Relaxed structures from a DFT study of Si at the Σ5 (001) twist grain boundary in fcc Rh

They can include metastable forms and reference structures, such as a clean host or a free molecule. Learned potentials proposed many of the starting structures, and made any amorphous part.

A periodic cell (Rh149Si), relaxed in r2SCAN with the first 20 atoms held:
150
Lattice="6.0093 6.0093 0 -6.0093 6.0093 0 -1.7949 2.9904 29.013" pbc="T T T"
Rh 1.199 3.612 0.053
Rh 1.199 9.621 0.053
Rh -1.803 6.61 1.849
Rh 4.206 6.611 1.849
Rh 0.623 1.818 2.097
Rh -0.586 4.186 2.097
Rh -4.228 5.393 2.096
Rh 1.781 5.392 2.096
Rh 0.623 7.827 2.097
Rh -3.02 9.035 2.098
Rh 2.989 9.035 2.098
Rh -0.586 10.195 2.097
Rh -1.814 4.178 28.816
Rh -4.18 5.386 28.814
Rh -3.021 7.82 28.818
Rh 2.988 7.82 28.818
Rh -5.389 9.029 28.817
Rh 0.62 9.029 28.817
Rh -1.814 10.187 28.816
Rh -4.18 11.394 28.814
Rh -1.207 2.381 3.918
Rh -2.402 4.811 3.916
Rh 3.608 4.812 3.916
Rh -0.014 6.004 3.917
Rh -3.596 7.199 3.921
Rh 2.413 7.197 3.918
Rh -1.207 8.391 3.915
Rh -0.011 12.012 3.92
Rh 1.201 3.598 3.957
Rh 1.203 9.607 3.956
Rh 0.597 1.777 5.834
Rh -0.612 4.19 5.833
Rh -4.204 5.398 5.838
Rh 1.8 5.396 5.837
Rh -1.804 6.594 5.834
Rh 4.204 6.59 5.833
Rh 0.598 7.787 5.83
Rh -2.999 8.994 5.831
Rh 3.01 8.991 5.833
Rh -0.608 10.2 5.831
Rh -1.2 2.373 7.737
Rh 1.194 3.581 7.741
Rh -2.411 4.776 7.732
Rh -0.007 5.985 7.737
Rh -3.6 7.192 7.738
Rh 2.403 7.186 7.738
Rh -1.196 8.39 7.735
Rh 1.197 9.587 7.738
Rh -2.413 10.785 7.731
Rh -0.003 11.989 7.738
Rh -0.598 4.178 9.637
Rh -4.212 5.371 9.634
Rh 1.81 5.384 9.637
Rh -1.799 6.563 9.629
Rh 4.201 6.565 9.637
Rh -5.402 7.774 9.63
Rh 0.606 7.777 9.642
Rh -3.018 8.983 9.642
Rh 2.983 8.988 9.632
Rh -0.617 10.173 9.63
Rh -1.201 2.359 11.502
Rh -2.413 4.765 11.544
Rh 0.012 5.957 11.548
Rh -1.231 8.378 11.517
Rh 1.202 9.592 11.549
Rh 1.2 3.56 11.565
Rh -3.632 7.15 11.552
Rh 2.412 7.15 11.56
Rh -2.425 10.775 11.579
Rh 0.019 11.981 11.559
Si -5.492 7.806 13.246
Rh 0.573 7.792 13.348
Rh -0.613 4.133 13.38
Rh -1.782 6.573 13.352
Rh 4.284 6.612 13.397
Rh -3.055 8.868 13.436
Rh 3.016 8.95 13.379
Rh -0.633 10.146 13.368
Rh -4.23 5.381 13.58
Rh 1.79 5.367 13.597
Rh -1.194 2.432 15.391
Rh -4.753 7.311 15.408
Rh -1.199 8.442 15.424
Rh 1.24 7.235 15.648
Rh 2.383 9.682 15.649
Rh 0.01 10.892 15.633
Rh 0.026 4.876 15.651
Rh -2.406 6.022 15.655
Rh -3.606 9.719 15.681
Rh -2.422 12.047 15.682
Rh -5.406 9.039 17.446
Rh -0.571 12.691 17.434
Rh -1.795 4.231 17.461
Rh -4.205 5.47 17.474
Rh 1.807 5.456 17.523
Rh -0.599 6.663 17.468
Rh -2.987 7.852 17.455
Rh 3.028 7.862 17.472
Rh 0.596 9.058 17.461
Rh -1.783 10.251 17.479
Rh -1.185 2.44 19.372
Rh -0.002 4.839 19.379
Rh -2.392 6.046 19.372
Rh -4.802 7.252 19.371
Rh 1.205 7.261 19.382
Rh -1.194 8.449 19.377
Rh -3.597 9.635 19.376
Rh 2.413 9.649 19.373
Rh 0.005 10.856 19.373
Rh -2.383 12.059 19.378
Rh -1.801 4.235 21.276
Rh -4.199 5.438 21.281
Rh 1.816 5.438 21.274
Rh -0.588 6.634 21.279
Rh -2.997 7.831 21.277
Rh 3.011 7.841 21.272
Rh -5.401 9.045 21.275
Rh 0.603 9.048 21.273
Rh -1.8 10.244 21.275
Rh -0.588 12.648 21.28
Rh 0.014 4.826 23.179
Rh -2.395 6.021 23.182
Rh -4.801 7.237 23.181
Rh 1.207 7.237 23.179
Rh -7.211 8.433 23.176
Rh -1.201 8.43 23.177
Rh -3.598 9.634 23.177
Rh 2.409 9.634 23.18
Rh 0.01 10.835 23.18
Rh -2.397 12.035 23.18
Rh -1.788 4.218 25.082
Rh -4.204 5.427 25.081
Rh -0.595 6.621 25.078
Rh -2.996 7.816 25.078
Rh 3.012 7.816 25.078
Rh -5.41 9.023 25.08
Rh 0.598 9.022 25.081
Rh -1.788 10.229 25.082
Rh -4.202 11.437 25.081
Rh -0.596 12.632 25.078
Rh 0.001 4.823 26.996
Rh -2.386 6.015 26.995
Rh -4.815 7.209 26.996
Rh 1.194 7.209 26.996
Rh -7.203 8.402 26.997
Rh -1.194 8.402 26.996
Rh -3.601 9.616 26.958
Rh 2.408 9.616 26.958
Rh 0.001 10.833 26.997
Rh -2.386 12.025 26.995

A slab (Rh150Si), relaxed in r2SCAN with the first 20 atoms held:
151
Lattice="6.0093 6.0093 0 -6.0093 6.0093 0 0 0 39.71" pbc="T T F"
Rh 0.605 3.029 19.661
Rh -1.831 4.188 19.656
Rh 4.178 4.187 19.656
Rh -4.195 5.39 19.652
Rh 1.814 5.39 19.652
Rh -3.036 7.826 19.664
Rh 2.973 7.825 19.664
Rh 0.605 9.038 19.661
Rh -0.605 6.606 19.913
Rh 5.404 6.606 19.913
Rh -3.582 3.59 21.702
Rh 2.427 3.589 21.702
Rh -1.147 4.804 21.945
Rh -2.357 7.175 21.948
Rh 3.652 7.175 21.948
Rh -1.147 10.813 21.945
Rh 0.012 2.368 21.956
Rh -4.791 6.016 21.954
Rh 1.218 6.016 21.954
Rh 0.012 8.377 21.956
Si -3.015 7.811 5.225
Rh 1.116 1.182 6.415
Rh 2.375 3.682 6.414
Rh -2.396 5.932 6.413
Rh -1.138 8.432 6.415
Rh -1.234 2.417 6.502
Rh -0.01 4.807 6.498
Rh 3.609 6.033 6.5
Rh 1.213 7.196 6.502
Rh 2.38 9.59 6.5
Rh -0.01 10.816 6.495
Rh 0.591 3.005 8.307
Rh -1.811 4.197 8.338
Rh 4.198 4.208 8.305
Rh -4.219 5.406 8.305
Rh 1.79 5.417 8.338
Rh -0.611 6.608 8.306
Rh 5.389 6.606 8.336
Rh -3.015 7.812 8.262
Rh 2.994 7.812 8.33
Rh 0.6 9.017 8.336
Rh 1.2 1.201 10.202
Rh -1.204 2.394 10.23
Rh -3.608 3.612 10.229
Rh 2.396 3.595 10.2
Rh -0.011 4.807 10.22
Rh -2.416 6.02 10.201
Rh 3.587 6.003 10.23
Rh 1.184 7.218 10.23
Rh -1.22 8.411 10.202
Rh -0.011 10.816 10.221
Rh 0.593 3.006 12.125
Rh -1.815 4.21 12.123
Rh 4.198 4.203 12.126
Rh -4.219 5.411 12.126
Rh 1.795 5.404 12.123
Rh -0.614 6.608 12.13
Rh 5.402 6.613 12.128
Rh -3.015 7.81 12.125
Rh 2.995 7.811 12.126
Rh 0.586 9.011 12.124
Rh 1.192 1.208 14.025
Rh -1.218 2.405 14.025
Rh 2.394 3.605 14.022
Rh -0.004 4.808 14.022
Rh -2.415 6.002 14.025
Rh 3.598 6.003 14.025
Rh 1.192 7.215 14.025
Rh -1.218 8.411 14.025
Rh 2.391 9.614 14.022
Rh -0.004 10.817 14.023
Rh 0.582 3.003 15.923
Rh -1.807 4.207 15.922
Rh 4.206 4.208 15.923
Rh -4.22 5.416 15.925
Rh 1.792 5.416 15.924
Rh -0.611 6.609 15.922
Rh 5.397 6.612 15.923
Rh -3.013 7.804 15.922
Rh 2.996 7.804 15.923
Rh 0.583 9.008 15.924
Rh 1.18 1.198 17.841
Rh -1.208 2.391 17.841
Rh 2.393 3.603 17.799
Rh -0.014 4.819 17.837
Rh -2.4 6.013 17.838
Rh 3.61 6.013 17.839
Rh 1.179 7.207 17.842
Rh -1.209 8.4 17.839
Rh 2.392 9.613 17.801
Rh -0.015 10.829 17.836
Rh -0.571 0.582 23.809
Rh -1.785 2.992 23.771
Rh 0.644 4.186 23.772
Rh -2.977 5.38 23.771
Rh 3.033 5.38 23.771
Rh -0.57 6.591 23.81
Rh -4.172 7.808 23.774
Rh 1.838 7.808 23.774
Rh -1.785 9.001 23.771
Rh 0.644 10.196 23.772
Rh 0.032 2.395 25.685
Rh -3.574 3.589 25.686
Rh 2.435 3.589 25.686
Rh -1.173 4.783 25.685
Rh -4.769 5.99 25.685
Rh 1.24 5.99 25.685
Rh -2.38 7.196 25.686
Rh 3.63 7.196 25.685
Rh 0.032 8.404 25.685
Rh -1.173 10.792 25.685
Rh -0.57 0.584 27.584
Rh -1.772 2.982 27.581
Rh 0.632 4.196 27.581
Rh -2.969 5.392 27.581
Rh 3.041 5.392 27.581
Rh -0.57 6.593 27.584
Rh -4.182 7.795 27.581
Rh 1.828 7.795 27.581
Rh -1.772 8.991 27.581
Rh 0.632 10.205 27.581
Rh 0.031 2.387 29.493
Rh -3.575 3.589 29.489
Rh 2.434 3.589 29.489
Rh -1.171 4.79 29.493
Rh -4.776 5.992 29.493
Rh 1.233 5.992 29.493
Rh -2.374 7.194 29.493
Rh 3.635 7.194 29.493
Rh 0.031 8.397 29.493
Rh -1.171 10.8 29.493
Rh -0.57 0.584 31.399
Rh -1.772 2.989 31.396
Rh 0.631 4.188 31.396
Rh -2.975 5.392 31.397
Rh 3.034 5.392 31.397
Rh -0.57 6.593 31.399
Rh -4.175 7.795 31.397
Rh 1.835 7.795 31.397
Rh -1.772 8.998 31.397
Rh 0.631 10.198 31.396
Rh 0.031 2.387 33.219
Rh -3.575 3.589 33.219
Rh 2.434 3.589 33.219
Rh -1.171 4.79 33.219
Rh -4.777 5.992 33.219
Rh 1.232 5.992 33.219
Rh -2.373 7.195 33.219
Rh 3.637 7.195 33.219
Rh 0.031 8.396 33.219
Rh -1.171 10.8 33.219

A slab (Rh149Si), relaxed in r2SCAN with the first 20 atoms held:
150
Lattice="6.0093 6.0093 0 -6.0093 6.0093 0 0 0 39.71" pbc="T T F"
Rh 0.605 3.029 19.661
Rh -1.831 4.188 19.656
Rh 4.178 4.187 19.656
Rh -4.195 5.39 19.652
Rh 1.814 5.39 19.652
Rh -3.036 7.826 19.664
Rh 2.973 7.825 19.664
Rh 0.605 9.038 19.661
Rh -0.605 6.606 19.913
Rh 5.404 6.606 19.913
Rh -3.582 3.59 21.702
Rh 2.427 3.589 21.702
Rh -1.147 4.804 21.945
Rh -2.357 7.175 21.948
Rh 3.652 7.175 21.948
Rh -1.147 10.813 21.945
Rh 0.012 2.368 21.956
Rh -4.791 6.016 21.954
Rh 1.218 6.016 21.954
Rh 0.012 8.377 21.956
Rh -1.173 2.474 6.462
Rh 2.324 3.645 6.468
Rh -2.341 5.97 6.468
Rh 3.606 6.019 6.492
Rh 1.154 7.14 6.462
Rh -4.808 7.202 6.494
Rh -1.22 8.422 6.494
Rh 2.386 9.606 6.493
Rh -0.009 10.817 6.503
Si -0.009 4.808 6.658
Rh -0.615 0.616 8.299
Rh 0.592 3.009 8.328
Rh -1.81 4.203 8.328
Rh 4.182 4.204 8.299
Rh -4.201 5.412 8.299
Rh 1.791 5.411 8.329
Rh -0.61 6.607 8.328
Rh -3.013 7.812 8.293
Rh 2.996 7.812 8.291
Rh 0.597 8.999 8.298
Rh -1.209 2.4 10.222
Rh 2.399 3.606 10.219
Rh -0.01 4.807 10.231
Rh -2.416 6.01 10.221
Rh 3.614 6.021 10.225
Rh -4.805 7.194 10.224
Rh 1.191 7.215 10.221
Rh -1.222 8.43 10.225
Rh 2.377 9.604 10.224
Rh -0.01 10.816 10.202
Rh 0.59 3 12.121
Rh -1.816 4.208 12.121
Rh 4.203 4.202 12.123
Rh -4.221 5.414 12.122
Rh 1.798 5.407 12.121
Rh -0.61 6.615 12.125
Rh 5.396 6.605 12.127
Rh -3.014 7.811 12.13
Rh 2.996 7.811 12.129
Rh 0.594 9.019 12.123
Rh 1.19 1.207 14.026
Rh -1.217 2.403 14.024
Rh 2.394 3.605 14.02
Rh -0.004 4.808 14.024
Rh -2.413 6.003 14.024
Rh 3.596 6.001 14.025
Rh 1.193 7.217 14.023
Rh -1.215 8.413 14.026
Rh 2.394 9.617 14.021
Rh -0.004 10.817 14.03
Rh 0.582 3.001 15.922
Rh -1.805 4.209 15.921
Rh 4.205 4.207 15.924
Rh -4.218 5.417 15.926
Rh 1.792 5.415 15.922
Rh -0.61 6.611 15.921
Rh 5.398 6.61 15.924
Rh -3.012 7.804 15.927
Rh 2.997 7.804 15.926
Rh 0.583 9.012 15.925
Rh 1.179 1.199 17.841
Rh -1.207 2.392 17.84
Rh 2.392 3.605 17.8
Rh -0.014 4.819 17.837
Rh -2.399 6.013 17.839
Rh 3.608 6.013 17.838
Rh 1.179 7.207 17.841
Rh -1.207 8.399 17.84
Rh 2.394 9.613 17.8
Rh -0.014 10.829 17.839
Rh -0.571 0.582 23.81
Rh -1.786 2.992 23.771
Rh 0.644 4.186 23.772
Rh -2.977 5.38 23.771
Rh 3.032 5.38 23.771
Rh -0.571 6.592 23.81
Rh -4.172 7.809 23.774
Rh 1.837 7.809 23.774
Rh -1.786 9.001 23.771
Rh 0.644 10.195 23.772
Rh 0.03 2.395 25.685
Rh -3.575 3.589 25.686
Rh 2.434 3.589 25.686
Rh -1.174 4.783 25.685
Rh -4.77 5.99 25.685
Rh 1.239 5.99 25.685
Rh -2.381 7.196 25.685
Rh 3.629 7.196 25.685
Rh 0.031 8.404 25.685
Rh -1.174 10.792 25.685
Rh -0.571 0.584 27.584
Rh -1.774 2.982 27.581
Rh 0.63 4.196 27.581
Rh -2.97 5.392 27.581
Rh 3.039 5.392 27.581
Rh -0.572 6.594 27.584
Rh -4.183 7.796 27.581
Rh 1.826 7.796 27.581
Rh -1.774 8.992 27.581
Rh 0.63 10.205 27.581
Rh 0.029 2.388 29.493
Rh -3.577 3.589 29.488
Rh 2.432 3.589 29.488
Rh -1.173 4.791 29.493
Rh -4.778 5.993 29.493
Rh 1.231 5.993 29.493
Rh -2.376 7.195 29.493
Rh 3.633 7.195 29.493
Rh 0.029 8.397 29.492
Rh -1.173 10.8 29.493
Rh -0.572 0.585 31.398
Rh -1.774 2.99 31.396
Rh 0.629 4.189 31.396
Rh -2.978 5.392 31.397
Rh 3.032 5.392 31.397
Rh -0.573 6.594 31.398
Rh -4.177 7.796 31.397
Rh 1.832 7.796 31.397
Rh -1.774 8.999 31.396
Rh 0.629 10.198 31.396
Rh 0.028 2.388 33.218
Rh -3.577 3.589 33.219
Rh 2.432 3.589 33.219
Rh -1.174 4.791 33.218
Rh -4.78 5.993 33.218
Rh 1.23 5.993 33.218
Rh -2.375 7.195 33.218
Rh 3.634 7.195 33.218
Rh 0.028 8.397 33.218
Rh -1.174 10.8 33.218

A slab (Rh149Si), relaxed in r2SCAN with the first 20 atoms held:
150
Lattice="6.0093 6.0093 0 -6.0093 6.0093 0 0 0 39.71" pbc="T T F"
Rh 0.605 3.029 19.661
Rh -1.831 4.188 19.656
Rh 4.178 4.187 19.656
Rh -4.195 5.39 19.652
Rh 1.814 5.39 19.652
Rh -3.036 7.826 19.664
Rh 2.973 7.825 19.664
Rh 0.605 9.038 19.661
Rh -0.605 6.606 19.913
Rh 5.404 6.606 19.913
Rh -3.582 3.59 21.702
Rh 2.427 3.589 21.702
Rh -1.147 4.804 21.945
Rh -2.357 7.175 21.948
Rh 3.652 7.175 21.948
Rh -1.147 10.813 21.945
Rh 0.012 2.368 21.956
Rh -4.791 6.016 21.954
Rh 1.218 6.016 21.954
Rh 0.012 8.377 21.956
Rh 1.191 1.201 6.489
Rh -1.212 2.403 6.489
Rh 2.394 3.605 6.489
Rh -0.01 4.807 6.489
Rh -2.413 6.009 6.488
Rh 3.596 6.009 6.488
Rh 1.191 7.211 6.489
Rh -1.212 8.413 6.489
Rh 2.394 9.614 6.489
Rh -0.01 10.816 6.489
Rh 0.591 3.004 8.31
Rh -1.813 4.206 8.31
Rh 4.196 4.206 8.31
Rh -4.217 5.408 8.31
Rh 1.793 5.408 8.31
Rh -0.611 6.61 8.31
Rh 5.399 6.61 8.31
Rh -3.014 7.812 8.31
Rh 2.995 7.812 8.31
Rh 0.591 9.013 8.31
Rh 1.191 1.2 10.217
Rh -1.211 2.403 10.217
Rh 2.394 3.605 10.215
Rh -0.011 4.807 10.217
Rh -2.413 6.01 10.217
Rh 3.596 6.01 10.217
Rh 1.191 7.21 10.217
Rh -1.211 8.413 10.217
Rh 2.394 9.614 10.215
Rh -0.011 10.816 10.217
Rh 0.59 3.004 12.125
Rh -1.812 4.206 12.125
Rh 4.197 4.206 12.125
Rh -4.217 5.409 12.125
Rh 1.793 5.409 12.125
Rh -0.611 6.61 12.13
Rh 5.398 6.61 12.13
Rh -3.014 7.811 12.125
Rh 2.995 7.811 12.125
Rh 0.59 9.014 12.125
Rh 1.192 1.208 14.024
Rh -1.218 2.403 14.024
Rh 2.393 3.605 14.021
Rh -0.004 4.808 14.024
Rh -2.414 6.002 14.024
Rh 3.595 6.002 14.024
Rh 1.192 7.217 14.024
Rh -1.218 8.412 14.024
Rh 2.393 9.614 14.021
Rh -0.004 10.817 14.024
Rh 0.582 3.001 15.923
Rh -1.805 4.207 15.922
Rh 4.204 4.207 15.922
Rh -4.218 5.416 15.923
Rh 1.791 5.416 15.924
Rh -0.611 6.61 15.922
Rh 5.398 6.61 15.922
Rh -3.013 7.804 15.923
Rh 2.997 7.804 15.923
Rh 0.582 9.011 15.923
Rh 1.179 1.198 17.841
Rh -1.208 2.391 17.84
Rh 2.392 3.603 17.8
Rh -0.014 4.819 17.837
Rh -2.4 6.013 17.839
Rh 3.61 6.013 17.839
Rh 1.179 7.207 17.841
Rh -1.208 8.4 17.84
Rh 2.393 9.613 17.8
Rh -0.014 10.829 17.837
Rh -0.57 0.582 23.81
Rh -1.782 2.992 23.772
Rh 0.645 4.185 23.771
Rh -2.977 5.378 23.77
Rh 3.032 5.383 23.771
Rh -0.57 6.591 23.809
Rh -4.171 7.805 23.774
Rh 1.838 7.81 23.774
Rh -1.786 9.002 23.771
Rh 0.641 10.195 23.773
Rh 0.037 2.392 25.689
Rh -3.574 3.589 25.683
Rh 2.436 3.589 25.683
Rh -1.173 4.783 25.687
Rh -4.771 5.985 25.689
Rh 1.241 5.99 25.687
Rh -2.38 7.196 25.687
Rh 3.632 7.2 25.689
Rh 0.031 8.404 25.687
Rh -1.178 10.794 25.688
Rh -0.57 0.584 27.583
Rh -1.777 2.981 27.579
Rh 0.63 4.198 27.584
Rh -2.966 5.394 27.584
Rh 3.042 5.387 27.578
Rh -0.57 6.593 27.58
Rh -4.183 7.8 27.578
Rh 1.825 7.793 27.584
Rh -1.77 8.988 27.583
Rh 0.637 10.206 27.579
Rh 0.032 2.388 29.483
Rh -3.575 3.589 29.479
Rh 2.435 3.589 29.481
Rh -1.165 4.813 29.513
Rh -4.775 5.991 29.483
Rh 1.211 5.998 29.515
Rh -2.351 7.188 29.516
Rh 3.635 7.196 29.483
Rh 0.025 8.374 29.513
Rh -1.173 10.799 29.483
Rh -0.57 0.584 31.393
Rh -1.766 2.987 31.391
Rh 0.624 4.2 31.377
Rh -2.964 5.399 31.379
Rh 3.038 5.397 31.392
Si -0.57 6.593 31.424
Rh -4.178 7.79 31.392
Rh 1.824 7.788 31.379
Rh -1.764 8.987 31.378
Rh 0.626 10.2 31.391
Rh 0.049 2.393 33.209
Rh -3.575 3.589 33.206
Rh 2.434 3.589 33.204
Rh -1.155 4.838 33.168
Rh -4.772 5.974 33.208
Rh 1.185 6.008 33.171
Rh -2.325 7.178 33.171
Rh 3.631 7.213 33.208
Rh 0.014 8.349 33.168
Rh -1.189 10.793 33.209
